Relaxed surfaces of SrBi4Ti4O15 (Cmcm)

Miller indices refer to the conventional cell with roughly a = 41.3 Å, b = 5.4 Å, c = 5.4 Å. A slab's termination, or an adsorbate's site, needn't be the most stable one. Unless it was free, the lattice is the bulk crystal's, which may come from another functional.

A (311) slab (24 Bi, 90 O, 6 Sr and 24 Ti atoms), relaxed in r2SCAN with the first 48 atoms held:
144
Lattice="7.7261 0 0 1.8943 20.9812 0 0 0 26.1272" pbc="T T F"
O 7.701 14.703 11.413
O 4.041 20.922 11.413
O 3.838 15.22 11.561
O 7.726 1.623 11.674
Ti 1.902 1.904 11.724
Bi 7.591 9.042 11.669
Ti 5.824 1.888 11.78
O 3.863 2.176 11.833
Bi 3.974 8.975 11.903
Bi 5.731 16.549 11.903
O 1.653 3.78 12.006
Bi 1.945 16.527 11.977
O 1.919 10.216 12.133
O 5.782 10.232 12.138
O 3.838 18.271 12.438
O 6.073 3.627 12.537
O 3.563 12.512 12.496
O 7.701 18.825 12.597
O 3.863 5.228 12.709
O 7.726 5.744 12.858
Ti 1.904 5.844 12.858
Ti 5.822 5.829 12.91
O 8.001 12.354 13.045
O 5.507 7.56 13.082
Sr 5.778 20.446 13.072
Sr 1.898 20.45 13.056
Ti 7.687 14.086 13.217
Ti 3.878 14.071 13.269
O 5.782 14.17 13.269
O 1.919 14.686 13.418
O 5.807 1.09 13.53
O 2.219 7.402 13.631
O 7.435 16.288 13.59
O 1.944 1.643 13.689
O 3.863 9.699 13.994
O 7.726 9.682 13.989
O 4.129 16.135 14.122
Bi 3.837 3.387 14.15
Bi 7.777 3.366 14.224
Bi 1.809 10.94 14.224
O 1.919 17.738 14.295
Ti 7.684 18.027 14.347
Ti 3.88 18.011 14.403
Bi 5.918 10.872 14.458
O 5.782 18.291 14.454
O 1.944 4.695 14.566
O 5.807 5.211 14.714
O 3.635 19.973 14.714
O 5.79 1.274 7.702
O 0.274 2.796 7.691
O 3.742 2.947 7.712
O 4.141 15.735 7.822
Ti 5.62 2.969 8.012
Bi 7.643 9.854 7.98
O 7.459 16.214 7.952
O 5.953 5.001 8.088
Bi 3.698 9.908 8.106
Ti 1.908 3.224 8.207
O 6.215 8.212 8.189
O 5.61 11.047 8.251
O 2.088 11.234 8.298
Bi 5.556 17.263 8.309
Bi 9.227 17.488 8.445
O 1.652 8.449 8.631
O 1.835 4.962 8.709
O 7.91 19.318 8.735
Ti 5.834 6.591 8.919
O 3.808 19.93 8.853
O 7.273 13.347 9.029
Sr 3.856 0.457 9.062
Sr 7.65 0.519 9.122
O 3.906 6.853 9.066
Ti 2.03 6.791 9.26
O 1.832 15.144 9.39
O 3.922 13.277 9.526
Ti 7.651 14.97 9.508
Ti 3.706 15.082 9.467
O 1.998 2.178 9.717
O 7.692 6.596 9.673
O 5.742 15.728 9.834
O 5.692 2.838 9.887
O 3.36 17.322 9.896
O 7.639 10.447 10.015
Bi 5.789 12.063 10.11
O 3.81 10.488 10.164
O 8.162 17.223 10.323
Bi 2.171 11.968 10.388
Bi 7.598 4.613 10.54
O 5.78 18.674 10.482
Ti 3.736 19.193 10.495
Ti 7.692 19.175 10.581
Bi 3.857 4.406 10.683
O 5.645 5.734 10.84
O 1.888 19.463 10.773
O 5.499 0.101 10.885
O 2.175 6.385 11.051
O 3.607 13.529 15.076
O 8.01 19.813 15.242
O 7.864 14.181 15.287
O 3.894 0.452 15.354
Bi 1.925 15.509 15.444
Ti 5.816 0.739 15.546
Ti 2.046 0.721 15.632
O 7.728 1.24 15.645
Bi 5.911 15.301 15.587
Bi 3.611 7.947 15.739
O 5.347 2.691 15.804
Bi 7.72 7.852 16.017
O 1.972 9.427 15.963
O 5.869 9.467 16.112
O 2.422 2.593 16.231
O 7.817 17.076 16.24
O 7.767 4.186 16.293
O 3.784 17.736 16.41
O 5.817 13.318 16.454
Ti 5.857 4.944 16.619
O 1.861 6.637 16.601
Ti 2.076 4.832 16.661
O 3.95 4.771 16.737
Ti 3.752 13.123 16.867
Sr 5.858 19.395 17.005
O 6.236 6.567 17.098
O 1.876 13.061 17.062
Sr 1.926 19.457 17.065
Ti 7.674 13.323 17.209
O 3.868 20.965 17.275
O 5.599 0.596 17.392
O 3.947 14.952 17.419
O 4.13 11.466 17.496
Bi 4.281 2.426 17.682
Bi 7.953 2.652 17.818
O 3.694 8.681 17.829
O 7.898 8.868 17.876
O 7.293 11.702 17.938
Ti 3.874 16.69 17.92
Bi 2.084 10.007 18.021
O 7.555 14.913 18.04
Bi 5.865 10.06 18.147
Ti 7.888 16.946 18.115
O 6.049 3.7 18.176
O 1.641 4.179 18.305
O 2.041 16.967 18.415
O 5.508 17.118 18.436
O 7.718 18.64 18.425

A (511) slab (24 Bi, 90 O, 6 Sr and 24 Ti atoms), relaxed in r2SCAN with the first 54 atoms held:
144
Lattice="7.7261 0 0 -1.9937 22.3585 0 0 0 25.8671" pbc="T T F"
Bi 5.868 13.519 10.977
O -0.34 19.003 11.02
Sr -0.004 0.831 11.199
Sr 3.842 0.838 11.184
O 2.185 5.024 11.363
Bi 3.703 10.508 11.406
O 4.079 18.764 11.519
Bi 0.086 10.403 11.626
O -0.025 6.575 11.799
O 1.919 2.357 11.921
O 3.838 7.059 12.031
Ti 5.743 7.157 12.048
O 1.869 20.316 11.955
Ti 1.934 7.134 12.097
O 1.894 11.604 12.066
O 5.757 11.589 12.059
O 3.813 16.134 12.094
Ti -0.091 20.592 12.055
Ti 3.83 20.567 12.108
O 5.782 2.877 12.17
O 5.732 20.835 12.204
O -0.05 16.618 12.326
O 1.619 8.812 12.554
O 5.579 0.092 12.741
O -0.325 13.793 12.798
Bi -0.051 4.52 12.914
Bi 1.843 17.872 12.884
Bi 3.889 4.487 12.983
Bi 5.784 17.839 12.953
O 6.057 8.566 13.069
O 0.153 22.266 13.126
O 4.113 13.546 13.313
O 5.782 5.74 13.541
O 0 1.523 13.663
O -0.05 19.482 13.697
Ti 1.902 1.791 13.759
Ti 5.824 1.766 13.812
O 1.919 6.225 13.773
O -0.025 10.77 13.808
O 3.838 10.755 13.801
Ti -0.01 15.201 13.819
Ti 3.799 15.225 13.77
O 1.894 15.299 13.836
O 3.863 2.042 13.912
O 3.813 20.001 13.946
O 5.757 15.784 14.068
Bi 5.647 11.956 14.241
O 1.653 3.595 14.348
Bi 2.03 11.85 14.461
O 3.547 17.334 14.504
Sr 1.89 21.521 14.683
Sr 5.737 21.528 14.668
O 6.073 3.356 14.847
Bi -0.135 8.84 14.89
O 6.538 0.466 7.195
O 2.626 7.587 7.427
Sr -0.125 2.596 7.569
O 5.335 7.183 8.039
O -0.938 20.835 8.114
Bi 3.919 12.012 8.156
Bi -0.183 12.094 8.163
O 0.056 8.915 8.303
O 5.361 10.384 8.448
O 1.838 22.237 8.447
O 6.104 4.164 8.521
O 1.697 13.096 8.522
O 5.802 13.219 8.484
Ti 5.666 0.09 8.614
Ti 1.835 8.655 8.636
O 1.528 4.462 8.677
Bi 3.549 6.166 8.746
Ti 6.005 8.718 8.727
O 0.186 17.732 8.701
Ti 0.008 22.181 8.745
O 3.612 18.111 8.864
O 1.341 1.505 9.04
O 2.584 10.23 9.062
Bi 1.715 19.049 9.334
Bi 5.607 19.325 9.418
Bi -0.344 5.716 9.477
O 5.929 1.598 9.639
O 3.38 15.19 9.567
O 4.219 21.163 9.938
O 2.116 7.471 10.023
O 0.073 15.043 9.98
O 3.771 3.177 10.096
Ti 5.581 3.498 10.211
O 3.9 12.354 10.238
Ti 1.919 3.589 10.302
O -0.175 12.228 10.257
Ti 3.798 16.729 10.263
Ti -0.152 16.769 10.266
O 5.708 16.928 10.268
O 5.913 8.288 10.454
Bi 1.87 13.836 10.508
O -0.013 21.737 10.512
O -0.065 3.77 10.612
O 5.491 5.345 10.743
O 1.851 17.37 10.695
O 0.241 17.013 15.124
O 3.881 4.989 15.172
O 5.797 18.589 15.255
O 5.746 0.621 15.355
Bi 3.863 8.523 15.359
O -0.181 14.07 15.413
O 0.024 5.431 15.599
Ti 1.934 5.63 15.604
Ti 5.885 5.589 15.601
O 1.832 10.004 15.63
O 5.908 10.13 15.61
Ti 3.813 18.769 15.565
Ti 0.152 18.86 15.656
O 3.616 14.888 15.844
O 1.961 19.181 15.771
O 1.514 1.195 15.929
O 5.66 7.315 15.888
O -0.197 20.76 16.228
O 2.352 7.169 16.3
Bi 0.125 3.033 16.449
Bi 6.076 16.643 16.39
Bi 4.017 3.31 16.533
O 3.149 12.128 16.805
O 4.392 20.853 16.827
O 2.12 4.247 17.003
Ti 5.725 0.178 17.122
Ti -0.272 13.641 17.14
Bi 2.183 16.192 17.121
O 5.546 4.626 17.166
Ti 3.898 13.704 17.231
O 4.205 17.896 17.19
O 4.036 9.263 17.345
O -0.371 18.194 17.346
Ti 0.067 22.269 17.253
O 3.894 0.121 17.42
O -0.07 9.139 17.383
O 0.372 11.974 17.419
O 5.676 13.444 17.564
Bi 1.813 10.346 17.712
Bi 5.916 10.264 17.704
O 6.67 1.523 17.753
O 0.397 15.176 17.828
Sr 5.858 19.762 18.298
O 3.107 14.772 18.44
O -0.806 21.892 18.672

A (111) slab (24 Bi, 90 O, 6 Sr and 24 Ti atoms), relaxed in r2SCAN with the first 51 atoms held:
144
Lattice="7.7261 0 0 -1.944 20.2575 0 0 0 26.7868" pbc="T T F"
Bi 5.918 11.284 11.396
O 3.863 14.124 11.545
O 0 14.659 11.597
Bi 1.893 16.028 11.689
Bi 5.833 16.02 11.766
O 0 17.819 11.899
O 3.863 18.392 11.954
Sr 1.94 20.073 12.124
Sr 5.786 20.074 12.107
O 5.807 1.497 12.276
O 1.944 2.07 12.331
Bi 0.051 3.862 12.541
Bi 3.837 3.869 12.465
O 1.944 5.231 12.634
O 5.807 5.765 12.685
Bi 3.753 8.605 12.834
O -0.275 12.168 13.011
Bi 0.135 8.582 13.078
O 5.807 9.844 13.076
O 1.944 9.861 13.077
Ti 3.848 13.847 13.432
O 3.597 16.08 13.395
Ti 0.04 13.842 13.486
O 1.944 13.94 13.468
O 5.807 14.474 13.519
O 4.163 12.113 13.58
O 5.807 17.635 13.822
Ti 3.846 17.929 13.821
O -0.203 19.91 13.825
O 0.291 16.027 13.946
Ti 0.042 17.923 13.879
O 1.944 18.208 13.877
O 5.541 3.494 14.13
O 3.888 1.313 14.199
Ti 5.79 1.598 14.197
Ti 1.986 1.592 14.255
O 0.025 1.886 14.254
O 4.091 19.869 14.251
O 1.669 7.407 14.496
O 0.025 5.046 14.557
O 3.888 5.581 14.608
Ti 1.984 5.674 14.644
Ti 5.792 5.679 14.59
O 2.235 3.441 14.681
O 0.025 9.677 15
O 3.888 9.66 14.998
Bi 5.697 10.939 14.998
O 6.107 7.353 15.064
Bi 2.079 10.916 15.241
O 0.025 13.755 15.391
O 3.888 14.29 15.442
O 0.174 14.744 7.818
O 3.646 14.852 7.836
Bi 1.874 16.113 8.004
O 3.843 18.662 8.05
Bi 5.671 16 8.119
O -0.019 18.763 8.068
Sr 3.757 0.117 8.213
Sr 7.679 0.18 8.205
O 1.925 1.8 8.37
O 6.05 2.311 8.439
Bi 7.309 4.085 8.777
Bi 3.634 4.422 8.81
O 5.595 5.509 8.81
O 2.325 6.145 8.879
O 5.869 10.078 9.124
O 1.775 10.029 9.235
Bi -0.053 8.923 9.306
Bi 4.019 8.938 9.313
O 5.742 14.216 9.403
O 3.425 12.323 9.491
Ti 3.789 13.99 9.62
Ti -0.042 14.14 9.611
O -0.567 16.452 9.672
O 1.908 14.816 9.759
O 4.336 16.467 9.827
Ti -0.093 18.349 9.826
Ti 3.886 18.329 9.826
O 0.168 12.435 9.851
O 1.913 17.749 9.861
O 5.384 0.085 10.022
O 5.767 18.766 9.994
Ti 1.854 1.926 10.181
O 1.51 3.884 10.21
O 0.016 1.562 10.33
Ti 5.761 1.863 10.345
O 3.904 2.446 10.317
O 0.34 20.232 10.326
O -0.036 6.191 10.579
O 5.323 7.741 10.629
O 6.3 3.853 10.679
Ti 1.877 6.088 10.679
O 3.869 5.317 10.766
Ti 5.813 6.03 10.79
Bi 1.899 11.362 10.92
O 3.898 10.033 11.113
O 2.249 7.748 11.16
O -0.083 9.909 11.154
Bi 5.768 15.669 15.479
O 4.029 17.532 15.836
Bi 1.828 15.798 15.919
O -0.047 18.071 15.859
Sr 5.747 19.691 16.025
Sr 2.002 19.721 16.08
O 1.86 1.075 16.189
O 5.938 1.439 16.227
Bi 0.257 3.529 16.202
O 6.06 4.936 16.502
O 1.686 5.347 16.537
O 5.826 9.714 16.943
Bi 3.941 3.323 17.006
Bi -0.171 8.289 16.992
O 1.95 9.717 17.057
Ti -0.05 13.712 17.213
O -0.085 15.713 17.23
O 5.813 13.628 17.294
Ti 3.86 13.854 17.321
O 1.933 14.087 17.251
Bi 3.907 8.087 17.385
O 1.967 17.408 17.602
Ti 3.933 17.571 17.677
Ti -0.048 17.718 17.652
O 3.554 12.111 17.896
O 4.035 15.637 17.889
O 5.858 17.686 17.897
O 3.814 19.463 17.856
Ti 1.919 1.13 18.008
Ti 5.938 1.242 18.028
O 1.954 3.103 18.033
O 0.317 12.091 17.982
O 3.893 1.282 18.058
O 5.778 7.061 18.192
O 0.194 19.483 18.17
O 0.056 1.066 18.303
Ti 5.987 5.253 18.282
O 5.798 3.085 18.39
O 3.893 5.008 18.409
Ti 1.914 5.41 18.358
O 2.181 7.124 18.548
O 0.058 5.169 18.751
Bi 5.831 10.694 18.821
Bi 1.903 10.821 18.846
O -0.131 9.482 18.895
O 4.075 9.432 19.001

A (100) slab (8 Bi, 30 O, 2 Sr and 8 Ti atoms), relaxed in r2SCAN with the first 24 atoms held:
48
Lattice="5.4456 0 0 0 5.4807 0 0 0 33.9767" pbc="T T F"
Ti 1.361 1.412 11.937
Ti 4.084 4.069 11.937
O 0 0 12.229
O 2.723 0 12.229
O 1.361 1.763 13.818
O 4.084 3.718 13.818
Bi 4.084 1.316 14.033
Bi 1.361 4.165 14.033
O 0 0 15.404
O 2.723 0 15.404
O 0 2.74 15.941
O 2.723 2.74 15.941
Ti 1.361 1.408 16.037
Ti 4.084 4.072 16.037
O 1.361 0.965 17.748
O 4.084 4.516 17.748
Bi 4.084 1.197 18.782
Bi 1.361 4.284 18.782
O 0 2.74 20.039
O 2.723 2.74 20.039
O 0 0 20.056
O 2.723 0 20.056
Bi 1.361 1.543 21.312
Bi 4.084 3.937 21.312
O 0 0 7.86
O 2.723 0 7.86
Ti 1.361 1.321 8.096
O 0 2.74 8.124
O 2.723 2.74 8.124
Ti 4.084 4.16 8.096
Sr 4.084 1.411 9.803
Sr 1.361 4.07 9.803
O 1.361 1.111 9.942
O 4.084 4.37 9.942
O 0 2.74 11.635
O 2.723 2.74 11.635
O 4.084 1.689 22.315
O 1.361 3.792 22.315
Ti 4.084 1.491 24.079
Ti 1.361 3.99 24.079
O 0 0 24.338
O 2.723 0 24.338
O 0 2.74 24.535
O 2.723 2.74 24.535
Bi 1.361 1.05 25.978
Bi 4.084 4.431 25.978
O 4.084 1.018 26.366
O 1.361 4.463 26.366
